Relaxed surfaces of Sr3Bi4O9 (P21/m)

Miller indices refer to the conventional cell with roughly a = 7.4 Å, b = 6.1 Å, c = 27.2 Å, beta = 106.5°. A slab's termination, or an adsorbate's site, needn't be the most stable one. Unless it was free, the lattice is the bulk crystal's, which may come from another functional.

A (016) slab (80 Bi, 180 O and 60 Sr atoms), relaxed in r2SCAN+rVV10 with the first 82 atoms held:
320
Lattice="7.318 0 0 0.841 45.0822 0 0 0 34.5248" pbc="T T F"
O 4.302 32.915 15.114
Sr 2.459 42.37 15.1
Bi 2.907 1.102 15.181
O 0.486 6.824 15.203
Bi 0.968 27.449 15.251
O 2.834 21.918 15.393
O 5.325 25.686 15.409
Sr 2.309 31.391 15.515
O 7.673 40.869 15.535
Bi 1.717 20.204 15.634
Sr 3.288 35.18 15.56
O 5.067 42.767 15.665
O 3.857 14.584 15.76
O 0.641 24.075 15.796
Bi 4.563 39.105 15.801
O 2.353 44.823 15.813
O 1.145 16.609 15.865
O 1.283 33.631 15.93
Bi 2.802 24.212 15.991
O 5.787 18.596 16.07
Sr 4.44 28.039 16.091
Bi 5.694 31.895 16.232
O 3.256 37.593 16.22
Bi 2.465 13.187 16.341
O 4.903 7.489 16.353
Sr 3.719 17.043 16.482
O 2.372 26.486 16.503
O 6.876 11.451 16.644
Bi 5.357 20.871 16.582
O 7.014 28.473 16.709
O 5.806 0.259 16.76
Bi 3.596 5.977 16.773
O 7.518 21.008 16.777
O 4.302 30.498 16.813
O 3.092 2.316 16.909
Bi 6.442 24.878 16.939
O 0.486 4.213 17.038
Sr 4.871 9.903 17.013
Sr 5.85 13.691 17.058
O 2.834 19.397 17.165
O 5.325 23.165 17.181
Bi 7.191 17.634 17.322
O 7.673 38.258 17.37
Bi 5.252 43.981 17.392
Sr 5.7 2.713 17.473
O 3.857 12.168 17.459
Sr 7.005 6.57 17.616
Bi 0.961 10.376 17.686
O 2.353 42.21 17.65
O 5.787 16.13 17.804
O 1.283 31.022 17.763
Bi 6.351 36.765 17.815
O 5.853 33.111 17.962
Sr 7.66 40.671 18.029
O 4.903 5.07 18.053
O 2.306 6.942 18.146
O 3.256 34.983 18.055
Sr 1.34 44.464 18.08
Bi 1.808 3.288 18.293
O 6.876 9.031 18.345
O 2.372 23.923 18.305
Bi 7.198 29.677 18.422
Sr 1.154 33.483 18.492
O 6.647 42.926 18.458
O 4.302 27.886 18.649
Sr 2.459 37.341 18.635
O 0.486 1.795 18.738
Bi 3.748 41.155 18.716
Bi 0.968 22.42 18.786
O 2.834 16.888 18.928
O 5.325 20.656 18.944
Sr 2.309 26.362 19.05
Sr 3.288 30.151 19.095
O 7.673 35.84 19.07
Bi 1.717 15.175 19.169
O 5.067 37.737 19.199
O 3.857 9.555 19.295
O 0.641 19.046 19.331
Bi 4.563 34.076 19.336
O 2.353 39.794 19.348
O 1.145 11.58 19.399
O 1.283 28.602 19.464
O 2.561 38.755 7.875
Bi 1.11 37.365 8.157
O 3.698 42.901 8.322
Bi 1.707 30.58 8.422
Sr 2.314 41.022 8.498
O 4.536 24.72 8.604
O 5.513 35.825 8.675
Bi 2.99 23.406 8.803
O 0.786 33.784 8.76
Bi 5.435 42.168 8.968
Sr 4.561 37.977 9.141
O 2.407 28.844 9.158
Bi 2.853 34.091 9.235
O 5.13 17.691 9.473
O 2.324 36.361 9.538
O 7.218 38.555 9.455
O 5.895 10.756 9.593
Bi 3.759 16.209 9.607
Sr 3.695 26.81 9.602
Bi 4.266 9.57 9.748
O 6.963 21.54 9.676
O 7.355 30.466 9.653
Bi 5.238 30.837 9.719
O 4.458 40.479 9.721
O 1.839 24.836 9.795
O 2.714 31.778 9.829
Bi 6.635 34.742 9.945
O 0.698 14.214 10.038
Sr 6.25 23.805 10.038
Sr 5.075 20.026 10.102
O 5.294 28.659 10.076
Bi 7.203 27.842 10.236
O 5.281 33.173 10.172
O 2.726 11.015 10.28
O 6.934 3.312 10.422
O 3.952 22.377 10.36
Bi 5.557 1.835 10.644
Sr 5.951 12.92 10.575
Sr 7.136 16.598 10.631
Bi 1.131 20.498 10.573
O 1.309 41.179 10.648
O 1.217 7.382 10.782
O 5.851 43.172 10.802
O 4.949 15.152 10.915
O 6.108 26.141 10.936
Sr 6.885 5.572 11.046
Sr 0.369 9.658 11.021
Bi 2.058 13.026 11.033
O 2.402 17.05 11.006
O 2.323 0.052 11.225
Bi 7.216 39.775 11.201
O 7.103 19.097 11.32
O 2.434 34.062 11.335
O 5.063 8.739 11.486
Sr 1.195 43.593 11.514
Bi 2.828 6.393 11.562
Bi 1.129 32.342 11.633
O 4.333 37.98 11.61
Sr 1.609 2.33 11.658
O 5.308 30.877 11.85
O 0.513 12.008 11.878
O 2.777 26.902 11.942
O 6.751 0.833 11.977
O 4.229 2.786 12.016
Sr 2.322 36.491 12.04
Sr 3.333 40.25 12.027
O 7.784 28.797 12.092
O 1.594 4.844 12.223
O 3.968 19.635 12.237
Bi 1.657 25.127 12.196
Bi 4.604 44.142 12.245
O 1.271 38.747 12.347
O 1.259 21.609 12.357
Bi 2.973 29.03 12.509
O 5.894 23.64 12.595
Sr 4.481 33.122 12.612
Bi 5.738 36.941 12.699
O 3.29 42.62 12.705
O 4.909 12.503 12.809
Bi 2.545 18.237 12.768
Sr 3.777 22.117 12.911
O 2.407 31.485 13.008
O 5.802 5.375 13.146
O 6.917 16.456 13.082
Bi 5.42 25.768 13.075
O 7.111 33.389 13.158
Bi 3.649 10.929 13.252
Bi 6.453 29.866 13.268
O 4.341 35.566 13.31
O 0.418 9.226 13.449
O 3.054 7.245 13.472
Sr 4.869 14.927 13.479
Sr 5.931 18.713 13.535
O 7.516 26.05 13.51
O 4.985 28.452 13.562
O 3 24.411 13.677
Bi 4.396 3.988 13.759
Bi 7.29 22.6 13.833
O 7.689 43.298 13.837
Sr 5.606 7.844 13.89
O 3.909 17.194 13.909
O 1.508 2.192 14.135
Sr 7.016 11.615 14.15
Bi 0.986 15.377 14.151
O 1.279 36.06 14.225
O 5.827 21.15 14.272
Bi 6.356 41.801 14.279
O 5.873 38.16 14.418
Sr 6.798 0.653 14.488
Sr 0.507 4.463 14.537
O 3.258 40.005 14.512
O 4.96 10.13 14.602
O 2.337 11.957 14.647
O 2.405 28.941 14.586
Bi 1.753 8.346 14.73
O 6.867 14.092 14.832
Bi 7.211 34.653 14.823
O 5.784 2.938 14.862
Sr 1.145 38.528 14.951
Bi 2.804 19.214 19.54
O 5.815 13.557 19.619
Sr 4.44 23.02 19.657
Bi 5.687 26.887 19.803
O 3.269 32.566 19.767
O 4.998 2.435 19.876
Bi 2.46 8.162 19.87
Sr 3.695 11.983 19.993
O 2.378 21.473 20.043
Bi 5.391 15.882 20.118
O 6.909 6.288 20.231
O 7.54 16.07 20.235
O 7.015 23.39 20.301
O 6.642 40.272 20.291
Bi 3.7 0.942 20.362
O 4.294 25.467 20.373
O 3.9 42.345 20.434
Sr 4.872 4.805 20.544
Sr 5.858 8.555 20.524
Bi 6.454 19.871 20.469
O 1.286 44.252 20.479
O 2.916 14.401 20.734
O 5.299 18.164 20.655
O 3.84 7.058 20.945
Bi 7.112 12.577 20.936
O 7.746 33.232 20.895
Bi 5.23 38.948 20.927
Sr 6.487 42.757 20.963
Sr 7.162 1.463 21.153
O 5.726 10.911 21.271
O 1.257 25.982 21.277
O 2.342 37.122 21.269
Bi 0.988 5.301 21.371
Bi 6.442 31.741 21.38
O 5.795 28.106 21.498
O 3.192 29.965 21.497
O 5.05 0.098 21.636
O 2.422 2.064 21.638
Sr 7.626 35.614 21.569
Sr 1.339 39.448 21.605
O 2.351 18.988 21.803
Bi 2.526 43.409 21.859
O 6.921 3.896 22.006
Bi 7.164 24.668 21.963
Sr 1.09 28.468 21.982
O 6.611 37.87 22.016
Sr 2.583 32.25 22.174
O 1.198 41.87 22.234
Bi 0.969 17.426 22.309
O 4.291 22.862 22.275
O 2.784 11.933 22.369
Bi 3.726 36.094 22.39
O 5.533 15.874 22.523
Sr 2.253 21.376 22.603
Sr 3.27 25.171 22.643
O 5.154 32.866 22.65
Bi 1.59 10.255 22.659
O 0.743 14.312 22.714
O 7.792 30.892 22.652
O 5.481 13.061 22.845
O 3.78 4.512 22.92
Bi 2.854 14.258 22.857
Bi 4.423 29.156 22.91
O 5.874 8.546 23.021
Sr 4.451 18.053 23.027
O 2.333 34.692 23.006
O 1.058 6.518 23.113
O 1.249 23.628 23.053
O 2.587 16.456 23.218
O 3.109 27.602 23.263
Sr 3.699 7.065 23.428
Bi 5.341 10.85 23.385
Bi 5.671 21.846 23.437
O 5.664 42.573 23.374
O 0.526 0.053 23.493
Bi 2.681 2.875 23.56
O 7.037 18.495 23.788
Bi 4.214 41.193 23.798
O 2.865 9.263 23.865
O 7.405 11.011 23.929
Bi 6.388 14.591 23.869
O 4.258 20.418 23.933
O 6.519 35.302 23.932
Sr 6.168 44.85 24.034
Sr 5.844 3.959 24.103
O 1.31 39.283 24.14
O 3.81 37.25 24.175
O 4.377 1.994 24.296
Bi 7.111 7.639 24.421
O 7.571 28.281 24.376
O 3.227 30.919 24.53
Sr 6.42 37.833 24.478
Bi 5.389 33.681 24.57
Sr 7.648 41.539 24.564
O 5.699 6.202 24.718
Bi 6.109 26.923 24.834
O 1.146 21.106 24.882
O 5.538 40.111 24.933
O 2.846 42.492 24.902
Sr 0.714 30.558 25.053
Sr 1.254 34.69 25.109
O 3.231 25.033 25.177
O 5.675 22.949 25.26
O 7.064 32.774 25.318
Bi 2.102 44.451 25.338
Sr 1.009 23.562 25.522
Bi 2.516 38.325 25.491
Bi 7.442 19.437 25.629
Sr 2.23 27.268 25.592
O 7.592 43.722 25.736
O 1.086 36.91 25.788
O 4.748 28.277 25.908
O 7.434 25.852 25.974
Sr 3.268 20.479 26.104
O 1.856 18.618 26.194
Bi 3.968 30.214 26.369
Bi 4.409 24.079 26.557
O 2.149 29.454 26.754
O 2.963 22.69 26.86

A (11-6) slab (48 Bi, 108 O and 36 Sr atoms), relaxed in r2SCAN+rVV10 with the first 82 atoms held:
192
Lattice="9.5572 0 0 -0.0106 35.3793 0 0 0 27.2026" pbc="T T F"
Sr 6.79 22.405 11.433
O 1.951 1.59 11.624
Bi 8.083 29.668 11.648
O 3.709 15.22 11.73
O 4.314 21.9 11.696
O 1.448 30.242 11.72
Bi 4.701 31.388 11.653
O 4.077 18.662 11.799
Bi 1.07 20.846 11.802
Bi 9.482 1.575 11.952
O 6.476 3.759 11.955
O 6.843 7.201 12.023
O 9.093 27.558 12.034
O 6.238 0.521 12.058
O 8.601 20.831 12.13
Bi 5.84 26.413 12.101
Bi 2.459 28.132 12.106
Sr 3.762 0.016 12.32
O 1.484 5.899 12.566
Bi 4.881 7.03 12.566
O 2.102 12.575 12.558
O 3.796 26.238 12.605
Bi 1.313 32.111 12.575
Sr 7.36 33.659 12.591
Sr 8.481 5.38 12.748
O 4.807 33.132 12.84
Bi 0.085 12.539 12.909
O 6.655 14.713 12.944
Sr 2.534 3.669 12.998
O 6.395 11.511 12.989
O 7.016 18.184 12.977
O 4.113 29.252 12.962
Bi 6.354 2.14 13.319
O 0.048 3.132 13.284
Sr 3.906 10.978 13.26
O 9.331 35.339 13.29
O 9.024 31.847 13.449
Sr 7.503 9.263 13.499
O 1.657 16.883 13.521
Bi 5.064 17.996 13.549
O 2.26 23.564 13.487
O 4.338 2.06 13.715
Bi 1.535 7.628 13.654
O 4.941 8.741 13.682
Sr 8.652 16.361 13.703
O 7.122 29.156 13.754
Sr 2.693 14.646 13.943
O 6.55 22.492 13.919
Bi 0.245 23.484 13.884
O 6.814 25.664 13.912
O 9.14 7.44 14.225
O 0.203 14.113 14.214
Sr 4.064 21.954 14.205
O 2.474 31.751 14.241
O 9.5 10.911 14.259
Bi 6.513 13.085 14.293
O 1.781 27.871 14.363
Sr 7.675 20.244 14.454
O 4.496 13.049 14.645
Bi 1.718 18.594 14.636
O 5.114 19.725 14.636
Sr 8.785 27.344 14.612
Bi 5.275 28.892 14.628
O 2.792 34.765 14.598
Sr 2.836 25.608 14.882
O 7.555 4.793 15.073
O 0.36 25.103 15.145
Bi 4.129 32.871 15.097
Bi 0.748 34.591 15.102
O 9.313 18.423 15.179
O 0.123 21.865 15.248
O 7.052 33.445 15.169
Bi 6.673 24.049 15.251
Bi 5.529 4.778 15.401
O 2.522 6.962 15.404
O 2.285 3.724 15.507
O 2.889 10.404 15.472
Bi 1.887 29.616 15.55
O 5.14 30.761 15.483
O 4.647 24.034 15.579
Bi 8.062 31.335 15.555
Sr 9.366 3.219 15.769
O 1.056 28.624 7.747
Bi 8.677 28.434 7.907
O 1.532 4.377 8.535
Bi 4.087 33.544 8.495
Bi 9.059 4.173 8.557
O 5.272 26.855 8.579
Bi 6.572 25.329 8.666
O 0.722 32.616 8.658
O 5.991 34.047 9.01
O 8.315 26.512 9.119
Bi 5.212 28.897 9.121
Bi 0.836 34.588 9.127
Sr 1.732 30.404 9.236
Sr 7.796 32.353 9.193
O 6.242 9.405 9.328
O 8.583 29.964 9.337
O 9.095 2.258 9.392
O 5.137 2.394 9.399
Bi 4.22 9.318 9.387
Sr 2.629 2.5 9.467
O 0.739 8.516 9.502
Bi 9.209 14.607 9.504
O 1.647 14.895 9.509
O 4.079 31.725 9.472
Sr 6.957 0.835 9.742
Sr 7.929 7.849 9.959
O 9.241 12.442 9.988
O 2.909 34.539 9.971
Sr 1.863 6.26 10.134
O 3.474 28.833 10.127
Bi 5.48 4.277 10.156
O 8.907 5.494 10.168
O 5.621 13.631 10.165
O 6.297 20.33 10.197
Bi 0.742 10.363 10.432
Sr 3.162 13.239 10.402
Bi 4.276 20.253 10.414
O 8.763 34.322 10.382
Sr 6.762 11.545 10.566
O 0.886 19.138 10.621
O 6.025 24.707 10.589
O 4.076 10.893 10.689
O 1.047 22.598 10.709
O 1.654 26.022 10.679
O 3.541 4.361 10.825
O 3.935 7.714 10.767
O 6.366 28.621 10.827
Sr 8.034 18.76 10.851
Bi 9.28 25.772 11.007
O 9.009 16.033 11.066
Sr 1.944 16.917 11.054
Bi 5.725 15.385 11.176
Sr 2.94 23.998 11.191
O 8.564 9.839 11.346
O 6.773 31.574 11.253
O 7.591 15.785 15.857
O 9.373 29.429 15.949
Sr 3.659 1.626 16.011
Bi 0.873 10.239 16.027
Sr 4.654 8.707 16.149
O 7.146 9.591 16.137
Bi 6.865 35.232 16.196
Sr 8.121 6.864 16.351
O 2.663 17.91 16.435
O 3.058 21.263 16.378
O 0.222 32.383 16.376
O 5.552 3.026 16.493
O 2.523 14.731 16.514
O 4.934 34.981 16.524
O 0.573 0.917 16.613
O 5.713 6.486 16.582
Sr 9.393 14.079 16.636
Bi 2.322 5.371 16.789
Sr 3.437 12.385 16.8
Bi 5.857 15.261 16.77
O 7.382 26.681 16.82
O 0.301 5.294 17.006
O 0.977 11.993 17.038
O 7.249 20.13 17.034
Bi 1.118 21.347 17.046
Sr 4.736 19.364 17.069
O 3.114 32.171 17.075
O 6.915 13.182 17.214
Sr 8.227 17.775 17.244
O 3.679 26.464 17.231
Sr 9.199 24.789 17.461
O 4.951 10.729 17.693
Bi 6.947 11.017 17.699
O 5.86 17.108 17.701
Sr 3.97 23.124 17.736
O 2.509 29.278 17.731
Bi 2.379 16.306 17.815
O 1.461 23.23 17.803
O 7.061 23.366 17.811
O 0.356 16.219 17.875
O 7.562 31.039 17.866
Sr 8.349 28.65 18.009
Sr 4.856 30.599 17.967
Bi 5.752 26.415 18.075
Bi 1.376 32.106 18.082
O 7.83 34.491 18.084
O 0.597 26.956 18.193
Bi 0.027 0.295 18.537
O 5.866 28.387 18.545
Bi 7.097 21.451 18.646
O 1.316 34.149 18.623
O 5.067 21.247 18.668
Bi 2.501 27.459 18.708
Bi 7.468 32.569 19.295
O 5.532 32.379 19.456

A (11-3) slab (48 Bi, 108 O and 36 Sr atoms), relaxed in r2SCAN+rVV10 with the first 64 atoms held:
192
Lattice="9.5572 0 0 2.2936 27.7699 0 0 0 28.1046" pbc="T T F"
O 5.462 17.453 12.129
Sr 8.014 18.036 12.094
Bi 5.93 12.853 12.208
O 9.678 16.034 12.215
Bi 6.132 24.627 12.169
O 6.882 20.313 12.434
O 2.595 21.467 12.43
Sr 4.406 19.747 12.49
O 4.18 24.24 12.63
O 9.539 25.649 12.61
Sr 2.544 26.202 12.635
Bi 10.126 21.331 12.729
Bi 7.976 4.98 12.773
O 3.129 15.65 12.914
O 8.699 0.708 12.999
O 4.406 1.856 12.995
Sr 6.21 0.113 13.052
O 6.014 4.619 13.213
O 1.815 6.029 13.194
Sr 4.376 6.579 13.219
Bi 2.389 1.692 13.308
Bi 2.541 13.18 13.333
O 9.985 19.334 13.369
O 7.12 23.357 13.545
Sr 0.765 8.259 13.625
O 3.251 8.865 13.56
O 8.518 10.02 13.559
O 10.054 12.831 13.736
O 5.794 14.269 13.698
Bi 6.503 9.798 13.897
Bi 8.717 14.774 13.978
O 4.541 27.448 13.954
Bi 4.784 16.371 14.126
O 8.96 3.697 14.151
Bi 6.998 21.346 14.208
O 7.706 16.876 14.407
O 3.447 18.313 14.369
O 4.982 21.124 14.546
O 10.249 22.28 14.545
Sr 3.178 22.885 14.48
O 6.381 7.788 14.559
O 3.515 11.811 14.736
Bi 8.817 1.683 14.796
Bi 10.959 17.964 14.771
Sr 9.125 24.565 14.886
O 2.128 25.115 14.91
O 7.487 26.525 14.891
O 6.8 1.519 15.109
O 2.507 2.666 15.106
Sr 4.997 3.262 15.052
O 10.371 15.495 15.191
Bi 5.525 26.165 15.332
Bi 3.374 9.813 15.376
Sr 1.399 4.942 15.469
O 3.961 5.495 15.494
O 9.32 6.905 15.475
Sr 9.094 11.397 15.615
O 1.348 9.677 15.675
O 6.618 10.831 15.67
Bi 7.368 6.518 15.935
O 3.822 15.11 15.89
Bi 7.571 18.292 15.896
Sr 5.486 13.109 16.011
O 8.039 13.691 15.976
Bi 10.06 13.411 7.316
O 2.466 13.968 7.323
O 9.452 15.362 7.857
Sr 2.308 16.329 7.86
O 10.667 18.433 7.996
Bi 10.532 23.232 8.123
Sr 8.323 17.805 8.226
O 6.703 19.529 8.158
Bi 4.674 19.67 8.186
O 3.95 24.002 8.412
Sr 6.289 24.477 8.418
O 5.426 26.774 8.594
Bi 2.822 3.575 8.742
Bi 6.536 11.274 8.725
O 8.563 23.033 8.703
Sr 3.028 26.163 8.661
O 10.743 27.723 8.74
O 4.231 17.702 8.789
Bi 6.433 0.022 8.866
O 7.319 13.2 8.891
O 5.785 4.412 9.013
Sr 8.113 4.906 9.022
O 11.199 21.564 9.119
Sr 4.856 6.566 9.249
O 7.249 7.235 9.155
O 0.835 3.441 9.28
O 10.245 12.756 9.332
Bi 0.963 8.149 9.442
O 2.974 8.057 9.355
Bi 3.076 13.151 9.699
Bi 10.999 19.526 9.692
O 8.169 25.897 9.734
O 4.791 11.355 9.781
O 3.438 1.968 9.868
O 10.987 24.456 9.886
Bi 8.6 14.53 10.005
O 7.329 16.453 10.022
Sr 7.257 21.125 10.03
O 2.264 15.254 10.08
O 4.728 20.515 10.075
O 9 19.322 10.186
O 7.51 10.28 10.326
Bi 5.238 16.32 10.348
O 9.961 6.289 10.367
Sr 3.629 22.74 10.41
Bi 5.592 27.683 10.4
O 3.254 4.864 10.462
Sr 9.071 1.53 10.612
O 6.151 23.351 10.574
O 6.538 0.98 10.672
O 3.552 27.468 10.748
Bi 7.398 8.208 10.937
O 4.892 14.062 10.888
Bi 9.118 24.448 10.926
Sr 5.455 3.169 11.03
O 7.99 3.74 11.155
O 1.027 9.187 11.215
Sr 3.56 9.672 11.184
O 5.371 7.901 11.32
Bi 1.395 4.829 11.515
O 2.466 12.045 11.543
Sr 9.492 11.392 11.557
Bi 1.969 16.656 11.573
O 7.893 13.352 11.786
O 5.607 17.792 16.318
Bi 1.974 14.488 16.531
Sr 4.009 19.752 16.548
O 11.034 19.099 16.561
Bi 2.548 26.316 16.59
O 8.13 23.243 16.785
Sr 9.94 21.472 16.92
O 2.916 21.958 16.889
O 5.511 27.404 16.95
Sr 5.752 0.206 17.075
Bi 4.383 6.697 17.178
O 8.609 17.082 17.217
Bi 6.102 22.937 17.167
O 4.669 2.394 17.432
O 0.392 3.677 17.356
Sr 2.136 1.844 17.492
O 7.35 7.794 17.531
O 10.246 26.28 17.642
Bi 7.909 3.461 17.705
Sr 9.871 8.404 17.694
O 3.539 24.855 17.738
Bi 8.262 14.825 17.757
O 5.99 20.864 17.778
O 4.5 11.822 17.919
O 8.772 10.629 18.03
O 1.679 15.89 18.025
Sr 6.244 10.019 18.074
O 6.171 14.692 18.083
Bi 4.9 16.615 18.1
O 7.769 1.407 18.237
O 2.514 6.689 18.219
O 8.709 19.79 18.323
O 5.332 5.247 18.37
Bi 2.501 11.618 18.412
Bi 10.424 17.993 18.405
Bi 2.98 22.995 18.663
O 10.526 23.087 18.75
O 3.256 18.389 18.773
O 3.108 27.703 18.824
Sr 8.644 24.578 18.856
O 2.302 9.58 18.986
O 6.251 23.909 18.95
Sr 5.388 26.239 19.083
O 7.716 26.733 19.091
Bi 4.774 3.353 19.239
O 6.182 17.945 19.214
O 9.269 13.443 19.316
O 2.758 3.421 19.365
Sr 0.915 4.982 19.443
O 4.938 8.111 19.401
Bi 6.965 19.871 19.38
Bi 10.678 27.57 19.363
O 8.074 4.371 19.51
Sr 7.212 6.667 19.686
O 9.55 7.143 19.693
Bi 8.826 11.474 19.918
O 6.798 11.616 19.947
Sr 5.177 13.34 19.878
Bi 2.968 7.913 19.981
O 2.834 12.711 20.109
Sr 1.635 14.815 20.245
O 4.048 15.782 20.248
O 1.478 17.177 20.781
Bi 3.441 17.734 20.788

A (018) slab (64 Bi, 144 O and 48 Sr atoms), relaxed in r2SCAN+rVV10 with the first 110 atoms held:
256
Lattice="7.318 0 0 0.841 55.5918 0 0 0 28.508" pbc="T T F"
O 4.484 8.061 11.944
O 1.512 32.43 11.912
O 4.903 42.869 11.945
Sr 3.719 54.945 11.91
Bi 7.445 9.83 12.012
Bi 1.808 41.071 11.956
O 7.118 6.414 12.123
O 0.442 18.493 12.091
Sr 5.85 51.547 12.055
O 7.804 39.533 12.208
Bi 1.961 6.526 12.334
O 2.306 44.714 12.275
Bi 0.961 48.178 12.256
O 3.857 49.984 12.258
Bi 4.516 3.136 12.496
O 3.461 15.269 12.571
Bi 6.357 17.075 12.574
O 5.012 20.54 12.555
O 6.832 25.72 12.622
O 6.677 3.247 12.707
O 6.876 46.76 12.739
Sr 1.468 13.707 12.775
Bi 7.191 55.423 12.818
O 1.993 1.6 12.886
Sr 3.599 10.309 12.92
O 2.415 22.385 12.884
Bi 5.51 24.182 12.874
O 5.806 32.823 12.918
O 1.531 8.717 13.131
Sr 7.63 20.842 13.127
O 5.787 53.871 13.104
Sr 2.447 17.459 13.302
O 3.092 34.845 13.326
O 4.484 5.336 13.381
Bi 5.601 7.066 13.359
O 1.512 29.604 13.402
Bi 4.411 31.394 13.371
O 4.903 40.047 13.433
O 0.442 15.876 13.471
O 6.173 10.661 13.588
Bi 4.853 14.116 13.551
Sr 6.819 28.03 13.582
O 7.804 36.71 13.696
Bi 3.596 38.493 13.657
O 3.857 47.16 13.747
Sr 1.618 24.649 13.759
O 3.461 12.656 13.949
Sr 5.7 35.166 13.937
Bi 3.722 21.322 14.039
O 6.832 23.105 14
Sr 0.499 31.786 14.115
Bi 2.465 45.7 14.146
O 1.145 49.155 14.108
O 6.876 43.94 14.225
O 2.415 19.769 14.263
Bi 2.907 28.422 14.325
O 5.806 30.212 14.294
Bi 1.717 52.75 14.337
O 2.834 54.48 14.316
O 4.226 24.971 14.37
Sr 4.871 42.357 14.395
O 1.531 5.945 14.592
Sr 7.005 38.974 14.569
O 5.787 51.099 14.565
O 4.484 2.624 14.811
O 1.512 26.993 14.779
Bi 1.808 35.633 14.823
O 4.903 37.431 14.812
Sr 3.719 49.507 14.776
Bi 0.127 4.392 14.879
Sr 5.85 46.109 14.922
O 7.118 0.977 14.99
O 0.442 13.056 14.958
O 7.804 34.095 15.075
O 2.306 39.276 15.142
Bi 0.961 42.74 15.122
O 3.857 44.546 15.125
Bi 1.961 1.088 15.201
O 3.461 9.832 15.438
Bi 6.357 11.638 15.441
O 5.012 15.102 15.421
Bi 5.357 53.29 15.362
O 6.832 20.283 15.488
Sr 1.468 8.269 15.641
O 6.876 41.322 15.605
O 7.518 53.401 15.573
Bi 5.51 18.745 15.74
Bi 7.191 49.986 15.684
Sr 3.599 4.871 15.787
O 2.415 16.947 15.751
O 5.806 27.385 15.784
O 2.834 51.754 15.752
O 1.531 3.279 15.998
Sr 0.313 15.404 15.994
O 5.787 48.433 15.971
Bi 5.601 1.628 16.226
Sr 2.447 12.021 16.168
Bi 4.411 25.956 16.238
O 3.092 29.407 16.193
O 5.325 55.49 16.247
O 0.442 10.438 16.338
O 1.512 24.166 16.269
O 4.903 34.609 16.3
Bi 4.853 8.678 16.417
Sr 6.819 22.592 16.448
O 6.173 5.223 16.455
Bi 3.596 33.056 16.524
Sr 1.618 19.212 16.626
O 0.486 31.273 16.563
O 3.857 41.722 16.614
O 4.954 51.172 7.802
Bi 1.833 1.247 7.926
Bi 3.704 49.569 7.882
O 3.315 2.633 8.194
Bi 0.993 8.324 8.681
O 6.786 54.889 8.707
Sr 4.876 53.364 8.809
O 0.347 2.325 8.898
Sr 6.931 50.076 8.993
O 7.204 11.767 9.105
O 4.962 48.629 9.146
Sr 5.257 1.528 9.222
Bi 7.483 15.383 9.158
O 1.543 16.864 9.166
Bi 6.305 22.971 9.178
Sr 3.1 4.733 9.284
O 0.539 24.254 9.283
O 2.245 50.231 9.314
O 4.972 6.384 9.374
Bi 0.988 53.74 9.402
O 3.525 55.527 9.356
O 4.365 13.49 9.465
Bi 1.931 11.922 9.662
O 1.765 6.784 9.79
Bi 4.572 8.579 9.842
O 2.055 9.645 9.807
O 7.04 31.086 9.824
O 5.867 38.681 9.75
O 6.695 8.543 9.932
O 3.253 20.796 9.894
O 4.704 24.331 9.889
Bi 5.613 29.649 9.943
O 6.909 52.265 9.931
Sr 1.485 19.098 10.028
O 2.62 27.693 10.041
Bi 6.566 5.304 10.105
Bi 4.058 37.884 10.102
Sr 3.584 15.716 10.181
O 1.393 14.156 10.318
O 5.13 3.818 10.39
Sr 0.56 26.325 10.444
Bi 5.763 12.461 10.486
Sr 2.389 22.981 10.471
Bi 4.82 19.713 10.623
O 7.262 21.706 10.57
O 4.683 10.677 10.699
O 6.184 16.088 10.685
O 5.008 45.481 10.738
Bi 4.007 26.331 10.762
Sr 6.818 33.203 10.794
O 1.005 35.106 10.821
O 3.256 39.82 10.813
Bi 3.652 44 10.765
O 7.793 42.178 10.888
O 3.88 52.606 10.898
Sr 1.73 29.99 10.97
O 3.536 18.141 11.114
O 6.864 28.499 11.09
Sr 5.744 40.674 11.162
Bi 2.473 51.138 11.24
Sr 7.372 37.314 11.314
Bi 0.87 2.538 11.424
O 4.319 30.473 11.433
Bi 2.698 34.111 11.42
O 6.902 49.416 11.365
O 1.179 54.405 11.391
O 1.938 4.389 11.462
Sr 4.882 47.776 11.451
O 2.48 25.268 11.562
O 4.96 0.945 11.671
O 1.54 11.49 11.749
O 4.926 36.81 11.672
Sr 6.996 44.363 11.766
Sr 5.708 29.77 16.743
O 3.446 7.213 16.761
O 7.815 37.313 16.82
Bi 3.727 15.933 16.928
O 6.842 17.691 16.905
O 1.081 43.697 17.038
O 2.69 49.142 17.036
Sr 0.482 26.356 17.056
Bi 2.697 40.004 17.059
O 2.431 14.333 17.157
O 4.202 19.6 17.161
Bi 2.897 22.978 17.231
O 5.766 24.719 17.171
Sr 5.363 36.824 17.189
Bi 1.545 47.397 17.212
O 1.34 0.436 17.311
Sr 6.968 33.461 17.345
O 5.922 45.719 17.355
Sr 3.705 44.144 17.529
O 4.915 31.958 17.613
Bi 8.074 54.54 17.592
O 1.506 21.515 17.666
Bi 1.75 30.124 17.713
O 2.143 34.292 17.674
O 4.403 39.036 17.668
Sr 5.878 40.966 17.728
O 0.305 7.636 17.764
O 7.702 28.654 17.771
O 7.934 51.249 17.792
Bi 2.747 51.258 17.863
O 5.541 53.054 17.878
Bi 5.374 47.952 18.056
O 5.224 50.196 18.068
O 6.768 14.736 18.172
O 3.65 4.329 18.34
O 4.97 9.646 18.304
O 2.882 46.32 18.255
O 2.332 53.459 18.343
Bi 6.313 6.108 18.353
Bi 1.365 36.235 18.386
Sr 4.204 55.131 18.434
Sr 1.172 2.777 18.469
O 5.792 21.801 18.627
Bi 7.156 44.549 18.552
O 7.419 48.066 18.605
O 2.386 11.498 18.681
O 5.725 43.117 18.652
O 6.061 1.977 18.789
Sr 0.239 9.992 18.77
O 6.867 35.458 18.752
Sr 2.394 6.539 18.869
Bi 5.248 13.649 18.965
O 0.533 5.017 19.095
Bi 4.425 20.304 19.136
Bi 6.345 51.573 19.054
O 2.019 18.34 19.216
O 3.142 23.858 19.174
Sr 1.382 13.684 19.316
Sr 6.842 16.999 19.29
O 0.415 25.471 19.364
O 3.092 1.63 19.514
Sr 5.758 24.03 19.515
O 6.641 12.329 19.721
Sr 0.506 20.773 19.725
Bi 4.561 3.039 19.754
O 2.263 8.792 19.777
Bi 3.614 10.29 19.815
O 4.523 15.669 19.834
O 5.947 19.157 19.853
O 1.389 15.768 20.463
Bi 2.955 17.032 20.594
Bi 1.69 24.531 20.606
O 0.431 22.929 20.718
